Relaxed point defects in Ti6CN3 (P21/m)

Each is one defect in a periodic cell, named by the atoms that it adds and removes. Nearby atoms may have rearranged, and its site needn't be the most stable one. Unless it was free, the lattice is the bulk crystal's, which may come from another functional.

Cu in place of one Ti atom (C8CuN24Ti47), relaxed in r2SCAN:
80
Lattice="-4.8252 0 -8.4253 8.8593 -5.9575 -0.0293 -17.7187 0 0.0585" pbc="T T T"
N -8.204 -5.213 -7.878
Cu -5.816 -5.213 -7.929
N 0.7 -5.213 -7.869
Ti 2.816 -5.213 -7.865
N -8.137 -2.248 -7.853
Ti -6.023 -2.271 -7.816
N -16.996 -2.221 -7.823
Ti -14.883 -2.197 -7.787
Ti -10.321 -5.213 -7.499
Ti -1.441 -5.213 -7.521
Ti -10.277 -2.241 -7.49
Ti -1.418 -2.227 -7.519
N -14.767 -3.722 -6.451
N -5.881 -3.704 -6.477
N -5.908 -0.746 -6.48
Ti -7.946 -3.752 -6.406
Ti 0.879 -3.716 -6.408
N -14.74 -0.764 -6.448
Ti -7.98 -0.752 -6.378
Ti -16.806 -0.716 -6.377
Ti -12.656 -3.723 -6.167
Ti -3.803 -3.721 -6.162
Ti -3.797 -0.745 -6.196
Ti -12.662 -0.747 -6.133
N -11.386 -5.213 -5.52
N -2.521 -5.213 -5.537
N -11.382 -2.238 -5.519
N -2.523 -2.23 -5.548
Ti -6.014 -5.213 -5.024
Ti 2.822 -5.213 -5.021
Ti -6.03 -2.218 -4.976
C -8.305 -5.213 -4.862
C 0.511 -5.213 -4.851
Ti -14.889 -2.251 -4.947
C 0.518 -2.224 -4.858
Ti -10.156 -3.724 -4.794
Ti -1.314 -3.721 -4.821
C -8.341 -2.244 -4.828
Ti -19.016 -0.744 -4.765
Ti -10.174 -0.747 -4.792
Ti -3.506 -5.213 -3.578
Ti 5.338 -5.213 -3.629
C -5.351 -3.722 -3.59
Ti -12.376 -2.232 -3.564
Ti -3.516 -2.236 -3.594
C -14.21 -0.746 -3.56
C -5.35 -0.741 -3.575
C -14.209 -3.727 -3.546
Ti -7.659 -3.731 -3.419
Ti 1.189 -3.725 -3.434
Ti -16.518 -0.737 -3.39
Ti -7.67 -0.743 -3.405
N -2.307 -0.741 -2.87
N -11.167 -3.727 -2.841
N -2.298 -3.723 -2.839
N -11.158 -0.745 -2.809
Ti -9.89 -5.213 -2.186
Ti -1.011 -5.213 -2.206
Ti -9.875 -2.244 -2.217
Ti -1.016 -2.224 -2.246
Ti -5.717 -5.213 -2.032
Ti 3.132 -5.213 -2.044
Ti -14.578 -2.235 -1.989
Ti -5.719 -2.233 -2.018
N 1.077 -2.233 -1.95
N -7.787 -5.213 -1.933
N 1.065 -5.213 -1.938
N -7.782 -2.236 -1.921
Ti -12.283 -3.727 -0.866
Ti -3.438 -3.733 -0.878
Ti -3.424 -0.741 -0.895
Ti -12.297 -0.735 -0.848
Ti -7.646 -3.728 -0.558
N -5.535 -3.72 -0.562
Ti 1.19 -3.719 -0.579
N 3.307 -3.72 -0.579
Ti -16.506 -0.74 -0.529
N -14.395 -0.748 -0.533
Ti -7.67 -0.749 -0.55
N -5.552 -0.749 -0.55

Cu in place of one C atom (C7CuN24Ti48), relaxed in r2SCAN:
80
Lattice="-4.8252 0 -8.4253 8.8593 -5.9575 -0.0293 -17.7187 0 0.0585" pbc="T T T"
N -8.108 -5.213 -7.864
N 0.717 -5.213 -7.877
Ti 2.818 -5.213 -7.867
N -8.135 -2.211 -7.87
Ti -6.014 -2.222 -7.853
Ti -6.025 -5.213 -7.847
N -16.995 -2.257 -7.84
Ti -14.873 -2.246 -7.824
Ti -1.403 -5.213 -7.53
Ti -10.294 -2.222 -7.504
Ti -1.435 -2.246 -7.533
Ti -10.227 -5.213 -7.419
N -5.888 -3.717 -6.479
Ti -7.95 -3.648 -6.487
Ti -16.809 -0.82 -6.457
N -5.915 -0.739 -6.478
N -14.774 -3.729 -6.449
Ti 0.881 -3.724 -6.41
N -14.747 -0.752 -6.45
Ti -7.978 -0.744 -6.381
Ti -12.693 -3.724 -6.174
Ti -3.793 -3.74 -6.232
Ti -12.652 -0.728 -6.203
Ti -3.834 -0.744 -6.203
N -2.516 -5.213 -5.567
N -2.567 -2.273 -5.574
N -11.441 -5.213 -5.492
N -11.426 -2.195 -5.545
Ti -5.915 -5.213 -4.975
Ti 2.817 -5.213 -5.015
Ti -14.884 -2.226 -4.964
Ti -6.024 -2.242 -4.993
Cu -8.572 -5.213 -4.798
C 0.512 -5.213 -4.843
Ti -1.308 -3.729 -4.823
Ti -10.294 -3.637 -4.791
C -8.319 -2.271 -4.824
C -17.179 -2.197 -4.794
Ti -19.153 -0.831 -4.761
Ti -10.167 -0.739 -4.794
Ti -3.501 -5.213 -3.601
Ti 5.323 -5.213 -3.621
C -14.195 -3.724 -3.557
C -5.34 -3.719 -3.552
Ti -12.397 -2.218 -3.564
Ti -3.538 -2.25 -3.594
C -5.336 -0.744 -3.587
C -14.199 -0.75 -3.522
Ti 1.2 -3.72 -3.437
Ti -7.66 -0.749 -3.408
Ti -7.603 -3.662 -3.314
Ti -16.462 -0.806 -3.284
N -2.299 -3.728 -2.871
N -2.316 -0.752 -2.857
N -11.175 -3.716 -2.828
N -11.158 -0.74 -2.841
Ti -9.861 -5.213 -2.221
Ti -1.013 -5.213 -2.241
Ti -9.887 -2.228 -2.194
Ti -1.028 -2.24 -2.223
Ti -5.691 -5.213 -1.978
Ti 3.151 -5.213 -2.046
Ti -14.553 -2.244 -1.972
Ti -5.694 -2.224 -2.001
N -7.756 -5.213 -1.916
N 1.082 -5.213 -1.948
N 1.089 -2.251 -1.931
N -7.77 -2.217 -1.901
Ti -12.26 -3.725 -0.889
Ti -3.405 -3.728 -0.93
Ti -12.264 -0.74 -0.901
Ti -3.4 -0.743 -0.918
Ti 1.228 -3.728 -0.587
N 3.334 -3.733 -0.586
Ti -7.631 -0.74 -0.558
N -5.525 -0.735 -0.557
Ti -7.628 -3.728 -0.531
N -5.525 -3.72 -0.53
Ti -16.488 -0.74 -0.502
N -14.384 -0.748 -0.5

Cu in place of one N atom (C8CuN23Ti48), relaxed in r2SCAN:
80
Lattice="-4.8252 0 -8.4253 8.8593 -5.9575 -0.0293 -17.7187 0 0.0585" pbc="T T T"
N -8.053 -5.211 -7.864
N 0.722 -5.211 -7.854
Ti 2.83 -5.211 -7.859
Ti -10.014 -5.211 -7.754
Ti -6.016 -5.211 -7.822
Ti -6.06 -2.256 -7.841
N -17.008 -2.233 -7.796
Ti -14.92 -2.209 -7.812
N -8.148 -2.232 -7.826
Ti -1.401 -5.211 -7.514
Ti -10.262 -2.223 -7.477
Ti -1.404 -2.241 -7.506
N -5.921 -3.737 -6.459
N -5.967 -0.761 -6.469
N -14.827 -3.703 -6.44
Ti -7.969 -3.727 -6.353
Ti 0.874 -3.716 -6.387
N -14.781 -0.728 -6.43
Ti -7.985 -0.748 -6.358
Ti -16.829 -0.738 -6.324
Cu -11.642 -5.211 -6.2
Ti -3.821 -3.797 -6.177
Ti -12.844 -3.354 -6.195
Ti -3.985 -1.11 -6.224
Ti -12.68 -0.668 -6.147
N -2.483 -5.211 -5.53
N -2.515 -2.308 -5.534
N -11.374 -2.157 -5.505
Ti -6.032 -5.211 -4.97
Ti 2.862 -5.211 -5.012
Ti -6.052 -2.268 -4.964
Ti -14.911 -2.197 -4.935
C -8.402 -5.211 -4.772
C 0.547 -5.211 -4.824
Ti -1.303 -3.734 -4.79
C -8.353 -2.231 -4.786
C 0.506 -2.233 -4.815
Ti -10.163 -0.73 -4.761
Ti -10.141 -3.656 -4.736
Ti -19 -0.809 -4.707
Ti -3.503 -5.211 -3.592
Ti 5.346 -5.211 -3.574
C -5.331 -3.723 -3.57
Ti -12.371 -2.23 -3.578
Ti -3.511 -2.234 -3.608
C -5.34 -0.748 -3.578
C -14.199 -3.717 -3.549
C -14.19 -0.742 -3.541
Ti -7.653 -3.724 -3.376
Ti 1.217 -3.727 -3.415
Ti -7.642 -0.738 -3.386
Ti -16.512 -0.74 -3.347
N -2.289 -3.724 -2.855
N -2.309 -0.746 -2.865
N -11.168 -3.719 -2.836
N -11.148 -0.741 -2.826
Ti -9.872 -5.211 -2.229
Ti -1.003 -5.211 -2.206
Ti -9.875 -2.244 -2.194
Ti -1.016 -2.221 -2.223
Ti -5.689 -5.211 -2.058
Ti 3.162 -5.211 -2.028
Ti -14.555 -2.243 -1.982
Ti -5.696 -2.221 -2.011
N -7.757 -5.211 -1.908
N 1.089 -5.211 -1.919
N -7.772 -2.243 -1.886
N 1.087 -2.222 -1.916
Ti -12.251 -3.726 -0.865
Ti -3.353 -3.691 -0.934
Ti -12.212 -0.773 -0.905
Ti -3.391 -0.739 -0.894
N -5.486 -3.701 -0.587
Ti 1.227 -3.716 -0.554
N 3.337 -3.72 -0.565
N -14.345 -0.763 -0.558
Ti -7.608 -3.742 -0.54
Ti -16.468 -0.723 -0.511
Ti -7.632 -0.748 -0.525
N -5.523 -0.745 -0.535
